Relaxed structures from a DFT study of interstitial H near the interface of SiO2 on Si(110)

They can include metastable forms and reference structures, such as a clean host or a free molecule. Learned potentials proposed many of the starting structures, and made any amorphous part.

A periodic cell (H13O146Si304, charge +1), relaxed in HSE06:
463
Lattice="10.8886 11.5491 0 -10.8886 11.5491 0 -0.1241 0.8352 31.0585" pbc="T T T"
Si 1.535 4.095 0.534
Si 1.536 15.643 0.535
Si -2.926 6.087 0.647
Si -9.37 11.863 0.629
Si 1.515 11.866 0.633
Si -2.956 13.713 0.645
Si 7.937 13.717 0.642
Si -2.922 17.632 0.645
Si 2.875 6.045 0.681
Si 1.447 7.896 0.685
Si -8.151 9.866 0.724
Si 2.731 9.866 0.714
Si 2.875 17.596 0.682
Si 1.45 19.449 0.68
Si -2.825 9.931 0.813
Si 8.07 9.931 0.81
Si 6.635 11.767 0.841
Si -7.971 13.749 0.781
Si 2.919 13.75 0.778
Si -4.201 8.036 0.868
Si 6.694 8.036 0.86
Si -4.26 11.767 0.851
Si -4.208 15.686 0.863
Si 6.681 15.687 0.862
Si -1.364 2.208 2.433
Si 0.041 4.124 2.431
Si -1.379 13.753 2.446
Si 0.042 15.662 2.432
Si -1.35 17.585 2.443
Si 0.026 0.3 2.5
Si -1.367 6.04 2.455
Si 0.012 11.847 2.5
Si -0.007 7.959 2.556
Si -1.345 9.909 2.623
Si 0.007 19.506 2.555
Si -1.329 21.458 2.612
Si 4.078 6.035 2.701
Si -6.89 9.883 2.711
Si 4.013 9.883 2.691
Si 4.075 17.59 2.704
Si -5.504 7.994 2.786
Si 5.391 7.985 2.777
Si -5.541 11.799 2.779
Si 5.354 11.808 2.769
Si -6.828 13.757 2.801
Si 4.064 13.762 2.797
Si -5.479 15.667 2.794
Si 5.409 15.675 2.794
Si 8.216 13.767 4.441
Si -2.668 17.571 4.447
Si 1.287 4.121 4.475
Si -2.697 6.045 4.46
Si 1.292 7.942 4.537
Si 2.593 9.896 4.537
Si 8.207 9.9 4.548
Si -9.589 11.83 4.511
Si 6.869 11.837 4.542
Si 1.288 11.853 4.512
Si -2.701 13.743 4.455
Si 1.287 15.683 4.475
Si 1.303 19.514 4.535
Si 2.658 6.033 4.554
Si -4.058 7.97 4.605
Si 6.878 7.952 4.564
Si -8.249 9.896 4.591
Si -2.708 9.9 4.555
Si -4.067 11.82 4.585
Si -8.249 13.754 4.623
Si 2.639 13.767 4.616
Si -4.045 15.67 4.605
Si 6.843 15.673 4.604
Si 2.659 17.595 4.56
Si 4.275 9.898 6.16
Si -1.384 2.194 6.422
Si -0.036 4.126 6.426
Si -1.396 6.043 6.431
Si -0.05 11.821 6.449
Si 5.494 11.886 6.443
Si -1.393 13.751 6.423
Si -0.036 15.675 6.426
Si -1.387 17.6 6.43
Si -0.027 0.276 6.456
Si 4.056 6.033 6.452
Si 5.494 7.909 6.457
Si -5.462 7.97 6.494
Si -0.05 7.969 6.466
Si -6.831 9.898 6.476
Si -1.394 9.896 6.494
Si -5.462 11.824 6.482
Si -6.829 13.75 6.494
Si 4.056 13.761 6.486
Si -5.451 15.667 6.492
Si 5.438 15.677 6.492
Si 4.06 17.594 6.461
Si -0.026 19.515 6.473
Si -1.371 21.445 6.488
H 3.64 9.898 7.618
Si 1.338 4.119 8.352
Si 2.721 6.033 8.391
Si -2.761 6.05 8.36
Si 1.296 7.908 8.4
Si -4.123 7.971 8.424
Si 6.777 7.982 8.426
Si -8.179 9.896 8.406
Si -2.765 9.896 8.403
Si 8.145 9.896 8.396
Si -9.542 11.821 8.377
Si -4.12 11.824 8.406
Si 6.781 11.813 8.408
Si 1.295 11.884 8.389
Si -8.184 13.747 8.407
Si -2.757 13.747 8.355
Si 8.135 13.748 8.353
Si 2.716 13.761 8.412
Si -4.113 15.674 8.414
Si 1.338 15.677 8.352
Si 6.775 15.67 8.414
Si -2.757 17.598 8.358
Si 2.708 17.597 8.385
Si 1.348 19.52 8.389
Si 2.484 9.897 8.714
Si -1.385 2.193 10.272
Si -0.028 4.125 10.275
Si -1.403 6.039 10.284
Si 4.057 6.041 10.325
Si -0.044 7.962 10.344
Si -6.834 9.896 10.342
Si -1.394 9.894 10.313
Si -10.91 11.819 10.298
Si -5.476 11.82 10.327
Si -0.051 11.829 10.328
Si 5.41 11.83 10.325
Si -6.836 13.745 10.33
Si -1.401 13.759 10.281
Si 4.053 13.754 10.339
Si -5.472 15.667 10.332
Si -0.029 15.677 10.275
Si 5.417 15.677 10.332
Si -1.387 17.605 10.274
Si 4.057 17.599 10.315
Si -0.015 19.521 10.313
Si -1.377 21.443 10.31
Si -5.472 7.974 10.352
Si 5.413 7.964 10.352
Si 4.066 9.896 10.446
Si 1.325 4.127 12.205
Si 2.691 6.047 12.235
Si -2.753 6.051 12.209
Si -2.739 9.894 12.24
Si 8.157 9.894 12.231
Si -9.561 11.811 12.233
Si -4.106 11.81 12.234
Si 1.321 11.82 12.249
Si 6.788 11.808 12.232
Si -8.214 13.744 12.232
Si -2.758 13.746 12.204
Si 2.671 13.749 12.238
Si 8.139 13.743 12.193
Si -4.106 15.678 12.241
Si 1.325 15.684 12.205
Si 6.782 15.671 12.241
Si -2.745 17.602 12.199
Si 2.694 17.602 12.228
Si -4.109 7.981 12.277
Si 1.327 7.967 12.27
Si 6.786 7.983 12.275
Si -8.193 9.897 12.268
Si 2.676 9.897 12.338
Si 1.333 19.525 12.254
Si -1.37 2.188 14.091
Si -0.032 4.121 14.123
Si -1.395 6.055 14.121
Si 4.078 6.067 14.135
Si -5.475 11.819 14.145
Si 5.415 11.821 14.146
Si -6.823 13.73 14.12
Si -1.373 13.743 14.096
Si 4.065 13.731 14.124
Si -5.485 15.661 14.149
Si -0.032 15.674 14.123
Si 5.403 15.661 14.148
Si -1.391 17.61 14.115
Si 4.079 17.617 14.13
Si -5.476 7.993 14.208
Si -0.031 7.97 14.199
Si 5.415 7.99 14.209
Si -6.855 9.9 14.218
Si -1.396 9.887 14.172
Si -0.035 11.816 14.171
Si -0.023 19.523 14.186
Si -1.392 21.437 14.167
Si -0.026 23.362 14.158
Si 4.04 9.901 14.258
Si 1.458 4.103 15.948
Si 1.458 15.654 15.948
Si -2.824 6.05 15.98
Si 2.71 6.065 16.029
Si -2.819 9.902 16.05
Si 8.072 9.902 16.045
Si 6.784 11.852 16.05
Si -2.684 13.748 16.023
Si 8.207 13.747 16.019
Si -4.105 15.641 16.046
Si 6.783 15.638 16.045
Si -2.82 17.6 15.976
Si 2.711 17.615 16.025
Si -9.565 11.846 16.094
Si 1.322 11.848 16.102
Si -4.108 11.852 16.05
Si -8.12 13.712 16.058
Si 2.767 13.713 16.061
Si -4.191 7.984 16.191
Si 1.292 7.962 16.161
Si 6.702 7.983 16.192
Si -8.226 9.896 16.166
Si 2.658 9.896 16.19
Si 1.294 19.514 16.152
Si 0.171 4.193 17.848
Si -1.393 5.934 17.796
Si 0.172 15.742 17.848
Si -1.39 17.485 17.793
Si -1.254 2.329 17.916
Si -1.254 13.879 17.919
Si -1.475 21.513 17.947
Si 4.03 5.975 17.964
Si -0.223 7.96 18.003
Si -1.478 9.964 17.951
Si -5.436 11.791 17.992
Si -0.052 11.821 18.032
Si 5.454 11.792 17.992
Si -6.767 13.726 17.997
Si 4.122 13.726 17.999
Si -5.432 15.652 17.999
Si 5.456 15.652 17.998
Si 4.03 17.524 17.961
Si -0.219 19.51 17.997
Si -0.05 23.37 18.026
Si -5.617 7.935 18.158
Si 5.273 7.934 18.16
Si -6.908 9.974 18.152
Si 3.983 9.975 18.166
O -2.306 5.506 19.105
O -2.295 14.309 19.122
O 8.593 14.307 19.12
O -2.306 17.057 19.1
H -7.673 13.736 19.183
H 3.217 13.734 19.185
O 0.994 4.337 19.282
O 3.097 5.917 19.312
O -2.356 10.101 19.342
O 8.536 10.102 19.338
O -4.468 11.697 19.318
O 6.425 11.699 19.316
O 0.994 15.885 19.282
O 3.097 17.465 19.309
O -10.034 11.612 19.383
O 0.859 11.608 19.385
O -4.517 15.671 19.375
O 6.372 15.67 19.374
O -7.768 10.297 19.531
O 3.13 10.301 19.548
O -4.817 7.671 19.59
O 6.075 7.668 19.589
Si -2.934 4.133 19.696
Si -2.933 15.685 19.695
Si 1.899 5.321 20.204
Si -3.463 10.846 20.247
Si 7.43 10.847 20.245
Si 1.899 16.871 20.202
Si 0.28 7.92 20.287
Si -9.131 10.667 20.342
Si 1.76 10.666 20.35
Si 0.28 19.47 20.282
O 1.059 9.266 20.732
O 1.055 20.818 20.729
O 1.039 6.564 20.768
O 1.04 18.115 20.765
H -1.039 7.941 20.943
H -1.04 19.488 20.935
Si -4.784 8.182 21.118
Si 6.109 8.182 21.117
O -4.227 9.698 21.087
O 6.665 9.698 21.084
O -2.595 4.126 21.247
O -2.592 15.68 21.246
O -2.813 11.889 21.293
O 8.079 11.889 21.292
O 2.482 4.505 21.453
O 2.483 16.056 21.453
O -8.956 11.462 21.725
O 1.927 11.462 21.732
O -6.261 8.223 21.79
O 4.631 8.223 21.789
O -3.91 7.205 22.087
O -3.906 18.755 22.086
O -5.955 15.509 22.346
O 4.934 15.508 22.346
O -7.82 13.644 22.359
O 3.067 13.645 22.358
Si -7.549 15.227 22.515
Si 3.34 15.228 22.515
Si -2.171 4.596 22.711
Si -2.169 16.147 22.711
O -1.711 6.154 22.79
Si -3.196 12.375 22.787
Si 7.694 12.375 22.785
O -4.285 13.557 22.786
O 6.603 13.555 22.785
O -1.707 17.704 22.792
Si -8.827 12.522 22.934
Si 2.061 12.524 22.938
O -0.941 3.71 23.237
O -0.942 15.259 23.239
Si -2.792 7.264 23.276
Si -2.789 18.814 23.277
O 0.69 1.682 23.419
Si -6.441 8.339 23.395
Si 4.45 8.34 23.394
O -2.473 8.856 23.442
O 0.69 13.234 23.424
Si -4.816 14.959 23.369
Si 6.071 14.956 23.369
O -2.469 20.405 23.443
O -3.538 4.379 23.57
O -3.878 11.154 23.558
O 7.012 11.152 23.556
O -1.867 12.815 23.563
O 9.02 12.816 23.563
O -3.538 15.931 23.568
O -7.674 9.289 23.764
O 3.219 9.293 23.763
Si -0.692 2.284 23.963
O 2.931 4.045 24.047
O 4.107 6.872 24.001
O -5.062 8.912 24.035
O 5.83 8.91 24.034
Si -0.694 13.833 23.965
O 2.93 15.594 24.046
O 4.108 18.419 24.002
Si -3.658 9.706 24.19
Si 7.233 9.706 24.189
O -8.22 11.776 24.239
O 2.671 11.779 24.242
H 0.394 9.187 24.605
O 0.797 10.054 24.623
H 0.39 20.737 24.61
O 0.794 21.603 24.627
O -3.048 6.842 24.84
Si -8.499 10.266 24.755
Si 2.392 10.267 24.754
O -5.55 14.823 24.816
O 5.337 14.819 24.816
O -3.047 18.39 24.839
Si -6.995 15.346 25.334
Si 3.892 15.344 25.333
Si 3.606 6.698 25.533
Si 3.605 18.245 25.534
O -0.774 2.534 25.57
O 2.004 6.96 25.646
O -0.777 14.081 25.572
O 2.004 18.504 25.644
O -3.285 9.928 25.744
O 7.606 9.928 25.743
O -0.594 7.151 25.935
O -0.595 18.696 25.934
O -1.816 4.881 26.134
O 3.999 5.231 26.084
Si -2.074 6.474 26.082
O -1.82 16.428 26.135
O 4 16.777 26.084
Si -2.075 18.021 26.082
O -8.006 10.027 26.285
O 2.883 10.027 26.284
H -4.204 12.259 26.275
H 6.686 12.26 26.272
O -7.625 14.232 26.303
O 3.259 14.231 26.301
O -6.523 7.837 26.373
O 4.369 7.839 26.371
Si -1.417 3.44 26.744
Si 0.813 7.033 26.73
Si -1.42 14.987 26.746
Si 0.813 18.579 26.729
Si -4.104 10.888 26.773
Si 6.786 10.89 26.771
O -5.562 10.265 26.968
O 5.328 10.268 26.966
Si -6.805 9.273 27.063
Si 4.086 9.274 27.06
O -2.753 7.033 27.435
O -2.745 14.35 27.435
O 8.143 14.353 27.43
O -2.755 18.58 27.434
O -9.495 12.844 27.6
O 1.393 12.841 27.603
O 0.898 5.759 27.69
O 1.019 8.299 27.698
Si -8.224 13.825 27.731
Si 2.663 13.824 27.73
O 0.899 17.306 27.69
O 1.02 19.847 27.694
O -0.393 3.587 27.991
O -0.393 15.135 27.992
O -3.385 10.872 28.22
O 7.505 10.874 28.217
O -1.003 12.018 28.376
O 9.888 12.019 28.372
O 2.19 3.622 28.502
O -1.189 9.42 28.529
O 2.19 15.168 28.503
O -1.187 20.97 28.524
Si 0.812 4.456 28.608
O -7.017 8.896 28.627
O 3.873 8.898 28.624
O -7.126 13.041 28.627
O 3.764 13.04 28.623
Si 0.812 16.004 28.609
O -3.504 4.956 28.735
O -3.503 16.502 28.736
Si -3.469 6.553 28.792
Si -10.326 12.11 28.768
Si 0.561 12.109 28.772
Si -3.423 14.907 28.795
Si 7.466 14.91 28.791
Si -3.47 18.099 28.79
O -4.976 7.138 28.876
Si 0.372 9.173 28.871
Si -1.946 10.802 28.894
Si 8.945 10.803 28.889
O -4.941 14.391 28.886
O 5.946 14.395 28.881
O -4.978 18.683 28.874
Si 0.374 20.723 28.866
O 1.131 22.152 28.941
O 1.129 10.603 28.95
Si -6.126 7.993 29.634
Si 4.765 7.993 29.63
Si -6.074 13.608 29.708
Si 4.817 13.607 29.703
O -2.597 6.987 30.102
O -2.576 14.472 30.119
O 8.312 14.474 30.115
O -2.598 18.535 30.099
O 0.577 4.852 30.16
O -10.195 12.864 30.198
O 0.691 12.864 30.202
O 0.577 16.399 30.161
O 0.493 8.501 30.333
O 0.495 20.052 30.329
O 3.764 7.006 30.438
O 3.765 18.548 30.437
O -2.057 10.884 30.499
O 8.834 10.884 30.494
H -7.328 10.704 30.646
H 3.556 10.704 30.638
O -5.362 12.445 30.573
O 5.533 12.443 30.564
O -5.374 8.986 30.66
O 5.52 8.988 30.653
O -6.878 14.581 30.72
O 4.012 14.573 30.719
H -5.299 16.577 30.798
H 5.59 16.575 30.797

A periodic cell (H13O146Si304, net moment 1 μB), relaxed in HSE06:
463
Lattice="10.8886 11.5491 0 -10.8886 11.5491 0 -0.1241 0.8352 31.0585" pbc="T T T"
Si 1.542 4.101 0.539
Si 1.543 15.639 0.54
Si -9.364 11.864 0.636
Si 1.519 11.862 0.632
Si 7.948 13.72 0.643
Si -2.91 17.632 0.647
Si -2.919 6.088 0.652
Si 2.881 6.051 0.685
Si 1.452 7.902 0.684
Si -8.145 9.868 0.731
Si 2.745 9.868 0.681
Si -2.949 13.714 0.652
Si 2.881 17.595 0.687
Si 1.457 19.448 0.687
Si -2.82 9.933 0.82
Si 8.076 9.932 0.815
Si 6.645 11.772 0.844
Si 2.924 13.746 0.782
Si -7.967 13.753 0.786
Si -4.195 8.037 0.873
Si 6.704 8.034 0.864
Si -4.254 11.769 0.857
Si -4.2 15.688 0.869
Si 6.688 15.687 0.867
Si -1.351 2.216 2.432
Si 0.05 4.131 2.433
Si 0.051 15.659 2.435
Si -1.338 17.58 2.443
Si 0.029 0.302 2.503
Si -1.357 6.046 2.46
Si 0.024 11.846 2.508
Si -1.371 13.75 2.451
Si 0.007 7.964 2.562
Si -1.337 9.91 2.628
Si 0.011 19.506 2.558
Si -1.324 21.459 2.618
Si 4.084 6.041 2.703
Si -6.884 9.884 2.717
Si 4.019 9.883 2.652
Si 4.08 17.588 2.708
Si -5.5 7.993 2.79
Si 5.399 7.989 2.776
Si -5.536 11.801 2.784
Si 5.362 11.804 2.769
Si -6.822 13.76 2.805
Si 4.071 13.758 2.799
Si -5.475 15.672 2.798
Si 5.414 15.672 2.797
Si 8.225 13.768 4.434
Si -2.66 17.572 4.44
Si 1.295 4.131 4.478
Si -2.692 6.046 4.465
Si 1.31 7.961 4.542
Si 2.64 9.897 4.511
Si 8.204 9.901 4.548
Si -9.585 11.833 4.514
Si 1.306 11.836 4.518
Si 6.874 11.844 4.545
Si -2.696 13.745 4.461
Si 1.295 15.676 4.479
Si 1.307 19.513 4.538
Si 2.665 6.044 4.558
Si 6.883 7.948 4.568
Si -4.053 7.971 4.609
Si -8.247 9.898 4.594
Si -2.701 9.9 4.562
Si -4.062 11.821 4.589
Si -8.247 13.759 4.625
Si 2.646 13.758 4.62
Si -4.04 15.673 4.608
Si 6.849 15.673 4.607
Si 2.661 17.592 4.563
Si 4.31 9.899 6.136
Si -1.381 2.199 6.419
Si -0.034 4.131 6.428
Si -1.389 6.052 6.434
Si 5.499 7.923 6.448
Si 5.5 11.876 6.434
Si -1.386 13.745 6.427
Si -0.034 15.672 6.428
Si -1.383 17.597 6.427
Si -0.028 0.277 6.456
Si 4.061 6.048 6.457
Si -5.462 7.969 6.497
Si -0.035 7.974 6.474
Si -6.828 9.899 6.479
Si -1.385 9.897 6.499
Si -5.462 11.828 6.485
Si -0.035 11.819 6.457
Si 4.061 13.749 6.491
Si -6.827 13.756 6.497
Si -5.452 15.676 6.492
Si 5.437 15.67 6.491
Si 4.062 17.59 6.463
Si -0.027 19.516 6.473
Si -1.371 21.446 6.487
H 3.455 9.899 7.5
Si 8.135 13.746 8.349
Si 1.338 4.128 8.356
Si -2.762 6.049 8.362
Si 2.711 6.048 8.389
Si 1.279 7.916 8.43
Si -4.121 7.972 8.425
Si 6.773 7.98 8.421
Si -8.182 9.897 8.407
Si -2.764 9.896 8.406
Si 8.138 9.896 8.394
Si -9.542 11.824 8.377
Si -4.118 11.825 8.408
Si 6.777 11.816 8.402
Si 1.278 11.876 8.418
Si 2.707 13.748 8.41
Si -8.188 13.753 8.407
Si -2.759 13.75 8.357
Si -4.114 15.677 8.413
Si 1.338 15.67 8.356
Si 6.775 15.669 8.412
Si -2.757 17.602 8.355
Si 2.705 17.593 8.386
Si 1.348 19.519 8.389
Si 2.427 9.897 8.785
Si -1.388 2.195 10.27
Si -0.036 4.128 10.276
Si -1.422 6.035 10.297
Si 4.052 6.05 10.32
Si -0.061 7.951 10.348
Si 5.411 7.972 10.346
Si -6.835 9.896 10.341
Si -1.394 9.894 10.316
Si -10.914 11.82 10.296
Si -5.479 11.822 10.326
Si -0.067 11.841 10.332
Si 5.407 11.823 10.319
Si -6.838 13.749 10.329
Si 4.048 13.748 10.334
Si -1.419 13.764 10.295
Si -5.477 15.675 10.329
Si -0.036 15.676 10.276
Si 5.411 15.67 10.329
Si -1.39 17.605 10.273
Si 4.055 17.597 10.314
Si -0.019 19.522 10.311
Si -1.382 21.444 10.306
Si -5.475 7.973 10.351
Si 4.055 9.897 10.438
Si 1.321 4.131 12.203
Si -2.772 6.041 12.216
Si 2.685 6.053 12.232
Si -2.746 9.895 12.237
Si 8.15 9.895 12.227
Si -9.564 11.813 12.23
Si -4.112 11.812 12.235
Si 1.317 11.815 12.243
Si 6.779 11.807 12.229
Si -8.219 13.747 12.229
Si 2.665 13.745 12.235
Si 8.131 13.741 12.191
Si -2.776 13.756 12.21
Si -4.119 15.685 12.245
Si 1.322 15.68 12.203
Si 6.769 15.664 12.244
Si -2.752 17.606 12.198
Si 2.69 17.6 12.225
Si -4.114 7.981 12.278
Si 1.323 7.973 12.264
Si 6.777 7.985 12.272
Si -8.197 9.898 12.266
Si 2.681 9.898 12.329
Si 1.33 19.524 12.251
Si -1.375 2.189 14.088
Si -0.038 4.123 14.12
Si -1.402 6.056 14.119
Si 4.069 6.073 14.135
Si -5.482 11.821 14.145
Si 5.408 11.818 14.145
Si -6.829 13.733 14.119
Si -1.38 13.743 14.095
Si 4.056 13.725 14.123
Si -0.037 15.673 14.121
Si 5.392 15.655 14.149
Si -1.397 17.61 14.112
Si 4.072 17.615 14.129
Si -5.484 7.992 14.207
Si -0.033 7.971 14.194
Si 5.407 7.994 14.208
Si -6.86 9.901 14.217
Si -1.4 9.888 14.168
Si -0.037 11.816 14.166
Si -5.496 15.668 14.15
Si -0.028 19.523 14.182
Si -1.398 21.437 14.162
Si -0.031 23.362 14.154
Si 4.028 9.901 14.263
Si 1.451 4.106 15.946
Si 1.452 15.653 15.947
Si -2.83 6.049 15.979
Si 2.702 6.068 16.029
Si -2.824 9.902 16.046
Si 8.068 9.901 16.042
Si -4.113 11.852 16.049
Si 6.779 11.851 16.048
Si -2.69 13.749 16.021
Si 8.203 13.747 16.016
Si -4.111 15.642 16.043
Si 6.777 15.637 16.042
Si -2.824 17.6 15.975
Si 2.705 17.614 16.023
Si -9.571 11.846 16.09
Si 1.314 11.846 16.102
Si -8.128 13.714 16.056
Si 2.759 13.709 16.061
Si 1.289 19.513 16.149
Si -4.196 7.984 16.189
Si 1.284 7.965 16.161
Si 6.696 7.983 16.189
Si -8.232 9.896 16.163
Si 2.652 9.896 16.197
Si 0.165 4.194 17.845
Si -1.4 5.934 17.795
Si 0.167 15.74 17.846
Si -1.395 17.483 17.791
Si -1.259 2.33 17.912
Si -1.484 9.964 17.949
Si -1.26 13.877 17.917
Si -1.48 21.513 17.943
Si 4.024 5.975 17.962
Si -0.231 7.96 18.002
Si -5.442 11.791 17.989
Si -0.057 11.82 18.031
Si 5.45 11.79 17.991
Si -6.773 13.727 17.994
Si 4.116 13.724 17.996
Si 5.452 15.649 17.994
Si -5.437 15.653 17.995
Si 4.025 17.522 17.958
Si -0.224 19.509 17.993
Si -0.055 23.371 18.022
Si -6.913 9.973 18.147
Si -5.622 7.934 18.154
Si 5.27 7.935 18.157
Si 3.976 9.974 18.168
O -2.311 5.504 19.107
O -2.3 14.308 19.123
O 8.59 14.305 19.121
O -2.309 17.056 19.103
H -7.675 13.736 19.182
H 3.216 13.733 19.186
O 0.988 4.337 19.281
O 3.096 5.915 19.315
O -2.364 10.102 19.341
O 8.534 10.103 19.337
O -4.478 11.697 19.32
O 6.418 11.698 19.319
O 0.988 15.885 19.283
O 3.097 17.46 19.311
O -10.039 11.612 19.381
O 0.852 11.606 19.387
O -4.522 15.672 19.373
O 6.366 15.667 19.372
O -7.772 10.296 19.529
O -4.821 7.671 19.588
O 6.073 7.667 19.588
O 3.128 10.301 19.556
Si -2.94 4.131 19.693
Si -2.939 15.685 19.692
Si 1.894 5.321 20.201
Si -3.47 10.846 20.245
Si 7.427 10.846 20.242
Si 1.895 16.87 20.2
Si 0.275 7.919 20.283
Si -9.136 10.666 20.338
Si 1.754 10.665 20.349
Si 0.277 19.469 20.276
O 1.054 9.265 20.733
O 1.051 20.817 20.727
O 1.035 6.564 20.768
O 1.038 18.116 20.764
H -1.041 7.939 20.946
H -1.041 19.487 20.934
Si -4.787 8.182 21.115
Si 6.109 8.181 21.114
O -4.231 9.698 21.089
O 6.667 9.696 21.085
O -2.604 4.123 21.247
O -2.6 15.677 21.245
O -2.818 11.889 21.291
O 8.076 11.888 21.291
O 2.475 4.502 21.454
O 2.476 16.055 21.454
O -8.96 11.46 21.722
O 1.92 11.46 21.733
O -6.263 8.22 21.791
O 4.632 8.222 21.79
O -3.912 7.206 22.087
O -3.907 18.754 22.086
O -5.961 15.508 22.345
O 4.929 15.506 22.345
O -7.824 13.642 22.36
O 3.061 13.644 22.36
Si -7.555 15.225 22.514
Si 3.334 15.227 22.514
Si -2.176 4.594 22.708
Si -2.174 16.144 22.708
O -1.715 6.152 22.787
Si -3.2 12.374 22.785
Si 7.691 12.373 22.784
O -4.29 13.556 22.787
O 6.599 13.553 22.785
O -1.709 17.701 22.788
Si -8.832 12.519 22.932
Si 2.055 12.522 22.939
O -0.946 3.708 23.234
O -0.948 15.256 23.237
Si -2.793 7.263 23.274
Si -2.788 18.812 23.274
O 0.684 1.68 23.416
Si -6.441 8.337 23.395
Si 4.453 8.339 23.394
O -2.473 8.855 23.439
O 0.685 13.232 23.425
Si -4.821 14.958 23.368
Si 6.067 14.954 23.368
O -2.468 20.403 23.439
O -3.543 4.377 23.569
O -3.881 11.152 23.557
O 7.011 11.15 23.555
O -1.873 12.813 23.563
O 9.016 12.816 23.564
O -3.543 15.931 23.566
O -7.673 9.288 23.765
O 3.224 9.294 23.764
Si -0.696 2.284 23.962
O 2.927 4.043 24.047
O 4.107 6.871 24.001
O -5.061 8.909 24.035
O 5.833 8.906 24.035
Si -0.699 13.832 23.965
O 2.927 15.594 24.047
O 4.108 18.417 24.003
Si -3.658 9.705 24.188
Si 7.236 9.703 24.187
O -8.228 11.772 24.238
O 2.665 11.777 24.243
H 0.399 9.176 24.622
O 0.8 10.044 24.626
H 0.391 20.725 24.63
O 0.794 21.592 24.628
O -3.046 6.842 24.839
Si -8.5 10.261 24.757
Si 2.394 10.264 24.757
O -5.553 14.823 24.815
O 5.334 14.817 24.814
O -3.043 18.389 24.838
Si -6.999 15.345 25.333
Si 3.889 15.342 25.333
Si 3.605 6.699 25.533
Si 3.606 18.244 25.536
O -0.774 2.536 25.568
O 2.005 6.963 25.646
O -0.78 14.08 25.572
O 2.005 18.503 25.645
O -3.282 9.927 25.742
O 7.613 9.926 25.74
O -0.593 7.152 25.933
O -0.591 18.695 25.935
O -1.813 4.883 26.134
O 3.996 5.23 26.083
Si -2.073 6.476 26.083
O -1.817 16.427 26.135
O 4 16.775 26.084
Si -2.072 18.021 26.083
O -8.004 10.024 26.286
O 2.889 10.026 26.286
H -4.2 12.258 26.271
H 6.697 12.258 26.271
O -7.625 14.23 26.302
O 3.257 14.228 26.3
O -6.521 7.836 26.373
O 4.372 7.838 26.369
Si -1.415 3.441 26.745
Si 0.814 7.035 26.732
Si -1.418 14.986 26.749
Si 0.815 18.578 26.733
Si -4.101 10.888 26.772
Si 6.795 10.888 26.77
O -5.56 10.266 26.96
O 5.334 10.267 26.958
Si -6.801 9.272 27.064
Si 4.093 9.273 27.06
O -2.751 7.036 27.435
O -2.743 14.349 27.437
O 8.146 14.355 27.43
O -2.752 18.581 27.433
O -9.491 12.843 27.602
O 1.395 12.84 27.605
O 0.9 5.759 27.687
O 1.017 8.301 27.698
Si -8.22 13.825 27.734
Si 2.666 13.821 27.733
O 0.9 17.304 27.691
O 1.024 19.846 27.696
O -0.389 3.588 27.99
O -0.389 15.134 27.991
O -3.385 10.871 28.218
O 7.513 10.869 28.215
O -1.003 12.018 28.374
O 9.893 12.017 28.374
O 2.194 3.625 28.498
O -1.191 9.421 28.528
O 2.194 15.169 28.5
O -1.18 20.969 28.526
Si 0.816 4.457 28.611
O -7.01 8.898 28.628
O 3.884 8.898 28.623
O -7.12 13.043 28.627
O 3.771 13.04 28.62
Si 0.815 16.002 28.613
O -3.502 4.959 28.726
O -3.499 16.502 28.729
Si -3.466 6.554 28.794
Si -10.32 12.109 28.773
Si 0.56 12.111 28.775
Si -3.42 14.908 28.799
Si 7.468 14.913 28.791
Si -3.465 18.098 28.792
O -4.974 7.141 28.874
Si 0.37 9.173 28.874
O 1.126 10.603 28.947
Si -1.947 10.803 28.897
Si 8.951 10.801 28.893
O -4.94 14.394 28.885
O 5.949 14.397 28.877
O -4.973 18.684 28.872
Si 0.381 20.722 28.871
O 1.137 22.151 28.939
Si -6.12 7.994 29.638
Si 4.773 7.995 29.635
Si -6.071 13.611 29.713
Si 4.822 13.608 29.705
O -2.595 6.987 30.102
O -2.573 14.474 30.121
O 8.318 14.48 30.111
O -2.589 18.531 30.097
O 0.584 4.854 30.161
O -10.188 12.862 30.2
O 0.689 12.868 30.201
O 0.583 16.397 30.163
O 0.491 8.499 30.333
O 0.503 20.052 30.332
O 3.77 7.008 30.437
O 3.768 18.551 30.438
O -2.058 10.886 30.499
O 8.838 10.884 30.495
H 3.529 10.709 30.573
O -5.355 12.448 30.575
O 5.545 12.446 30.562
O -5.365 8.987 30.66
O 5.533 8.989 30.651
H -7.324 10.706 30.653
O -6.877 14.583 30.719
O 4.014 14.574 30.716
H -5.287 16.577 30.799
H 5.602 16.576 30.797
